Relaxed surfaces of ScTi3C4W4V4B8 (Amm2)

Miller indices refer to the conventional cell with roughly a = 12.5 Å, b = 3.1 Å, c = 12.7 Å. A slab's termination, or an adsorbate's site, needn't be the most stable one. Unless it was free, the lattice is the bulk crystal's, which may come from another functional.

A (411) slab (40 B, 20 C, 5 Sc, 15 Ti, 20 V and 20 W atoms), relaxed in r2SCAN with the first 40 atoms held:
120
Lattice="6.5454 0 0 2.8678 17.2633 0 0 0 24.4462" pbc="T T F"
V 0.127 0.186 10.407
V 0.839 4.484 10.388
V 1.556 8.851 10.438
V 2.277 13.148 10.421
B 1.06 2.239 10.498
B 1.823 6.564 10.522
B 2.494 10.904 10.53
B 3.219 15.202 10.515
B 1.75 1.04 11.761
B 2.476 5.368 11.776
B 3.184 9.699 11.788
B 3.89 14.003 11.772
W 2.802 3.071 11.871
W 3.519 7.437 11.919
W 4.232 11.738 11.903
W 4.949 16.035 11.886
Ti 4.407 0.577 12.204
C 4.793 2.7 12.179
Sc 5.121 4.929 12.237
Ti 6.556 13.56 12.237
C 6.94 15.696 12.224
C 5.51 7.147 12.304
Ti 5.841 9.279 12.27
C 6.223 11.416 12.258
V 6.668 2.428 12.544
V 7.385 6.796 12.593
V 8.106 11.093 12.576
V 8.823 15.393 12.562
B 0.343 0.183 12.653
B 1.106 4.508 12.677
B 1.777 8.848 12.685
B 2.502 13.146 12.671
B 1.759 3.313 13.931
B 2.467 7.644 13.943
B 3.173 11.947 13.928
B 3.901 16.247 13.916
W 2.085 1.016 14.027
W 4.232 13.98 14.041
W 2.802 5.382 14.075
W 3.515 9.682 14.059
B 2.563 0.798 7.499
B 3.281 5.099 7.486
B 3.945 9.476 7.518
B 4.708 13.775 7.52
W 3.486 2.842 7.703
C 6.194 6.797 7.721
W 4.181 7.152 7.673
W 4.919 11.539 7.728
W 5.641 15.814 7.724
C 5.497 2.532 7.778
Sc 6.566 9.054 7.773
C 6.935 11.28 7.802
C 7.652 15.519 7.802
Ti 5.795 4.704 7.927
Ti 5.088 0.415 7.962
Ti 7.244 13.406 7.989
B 1.07 0.014 8.245
B 1.785 4.31 8.223
V 0.842 2.237 8.316
V 1.561 6.515 8.31
B 2.556 8.649 8.303
B 3.217 12.989 8.269
V 2.99 15.211 8.333
V 2.273 10.935 8.353
B 2.479 3.097 9.644
B 3.207 7.434 9.649
W 2.794 0.817 9.747
W 3.514 5.123 9.73
B 3.91 11.759 9.669
B 4.62 16.062 9.654
W 4.25 9.493 9.769
W 4.946 13.787 9.767
Ti 5.097 2.639 10.034
C 5.508 4.757 10.013
Sc 5.833 6.994 10.045
C 4.788 0.486 10.058
C 6.24 9.195 10.085
Ti 6.535 11.318 10.064
C 6.939 13.463 10.085
Ti 7.246 15.613 10.061
C 4.065 0.645 14.395
Sc 4.4 2.861 14.421
Ti 5.133 7.217 14.429
C 5.513 9.357 14.418
Ti 5.85 11.505 14.397
C 6.229 13.645 14.391
Ti 6.564 15.801 14.397
C 4.802 5.083 14.468
V 5.945 0.379 14.696
V 6.683 4.754 14.727
V 7.402 9.057 14.712
V 8.116 13.352 14.692
B 6.931 2.442 14.798
B 7.608 6.793 14.789
B 8.327 11.091 14.773
B 9.041 15.388 14.762
W 2.801 7.618 16.143
W 3.518 11.903 16.124
W 4.235 16.188 16.108
B 1.085 1.232 16.202
W 2.082 3.331 16.153
B 3.254 14.154 16.235
B 1.827 5.568 16.274
B 2.538 9.864 16.265
Ti 4.471 5.136 16.535
Ti 5.19 9.421 16.499
Ti 5.903 13.692 16.473
Sc 3.708 0.781 16.688
C 4.771 7.307 16.697
V 7.432 11.299 16.729
C 5.485 11.583 16.672
V 8.149 15.567 16.729
C 6.194 15.819 16.669
V 6.024 2.701 16.781
C 4.055 3.046 16.753
V 6.721 7.008 16.751
B 6.277 0.348 16.878
B 6.923 4.738 16.895
B 7.633 9.039 16.883
B 8.352 13.327 16.862

A (211) slab (32 B, 16 C, 4 Sc, 12 Ti, 16 V and 16 W atoms), relaxed in r2SCAN with the first 38 atoms held:
96
Lattice="6.5454 0 0 1.4339 13.8408 0 0 0 25.4113" pbc="T T F"
B 2.502 5.379 10.68
B 3.257 12.296 10.688
C 6.223 3.607 10.827
C 6.944 10.423 10.778
B 3.184 1.829 10.915
B 3.901 8.714 10.898
V 1.56 3.399 11.23
V 2.273 10.278 11.209
Ti 5.841 1.58 11.504
Ti 6.558 8.413 11.463
W 4.232 6.598 11.723
W 4.953 13.561 11.744
B 1.777 1.3 12.032
B 2.494 8.179 12.013
C 6.223 6.381 12.15
B 3.173 4.632 12.248
C 6.944 13.405 12.2
B 3.91 11.55 12.252
V 1.56 6.199 12.565
V 2.273 13.161 12.584
Ti 5.839 4.356 12.827
Sc 6.555 11.276 12.827
W 3.515 2.52 13.078
W 4.236 9.397 13.058
B 1.785 4.097 13.369
B 2.54 11.014 13.377
C 5.506 2.325 13.516
C 6.227 9.141 13.467
B 2.467 0.547 13.603
B 3.184 7.432 13.586
V 0.843 2.117 13.919
V 1.556 8.996 13.898
Ti 5.124 0.298 14.193
Ti 5.841 7.131 14.151
W 3.515 5.316 14.411
W 4.236 12.279 14.432
B 1.06 0.018 14.721
B 1.777 6.897 14.701
Sc 1.596 13.743 7.39
Ti 0.843 6.751 7.604
W 5.596 11.962 7.844
W 4.908 5.131 7.883
C 7.651 11.68 7.933
C 6.952 4.813 8
B 3.192 6.551 8.104
B 3.997 13.473 8.12
B 4.002 3.119 8.282
B 4.709 9.989 8.258
V 2.287 4.661 8.633
V 3.007 11.566 8.602
Ti 7.208 9.788 8.817
Ti 6.496 2.94 8.867
W 4.194 0.977 8.995
W 4.894 7.837 8.97
C 6.234 0.872 9.335
B 2.536 2.581 9.287
B 3.245 9.47 9.267
C 6.921 7.711 9.363
B 3.853 5.909 9.637
B 4.628 12.819 9.644
V 1.557 0.587 9.856
V 2.267 7.475 9.863
Ti 6.519 5.649 10.131
Sc 7.252 12.586 10.101
W 4.227 3.805 10.427
W 4.944 10.682 10.404
C 5.5 5.101 14.826
B 2.48 3.345 14.915
B 3.21 10.266 14.923
C 6.221 12.112 14.881
V 0.837 4.915 15.191
V 1.554 11.871 15.214
Ti 5.113 3.04 15.588
Sc 5.807 9.958 15.587
W 2.794 1.26 15.813
W 3.5 8.146 15.809
B 0.995 2.835 15.954
B 1.74 9.766 15.953
C 4.772 1.022 16.311
B 2.465 6.144 16.335
C 5.47 7.854 16.307
B 3.198 13.09 16.354
V 0.162 0.815 16.575
V 0.871 7.691 16.574
Ti 5.2 5.835 16.752
Ti 5.911 12.822 16.8
W 2.798 3.982 17.02
W 3.514 10.93 17.053
B 1.059 5.574 17.27
B 1.787 12.534 17.284
B 1.597 2.189 17.47
B 2.291 9.108 17.462
C 4.74 3.976 17.575
V 6.67 3.699 17.746
C 5.456 10.967 17.655
V 7.406 10.667 17.793
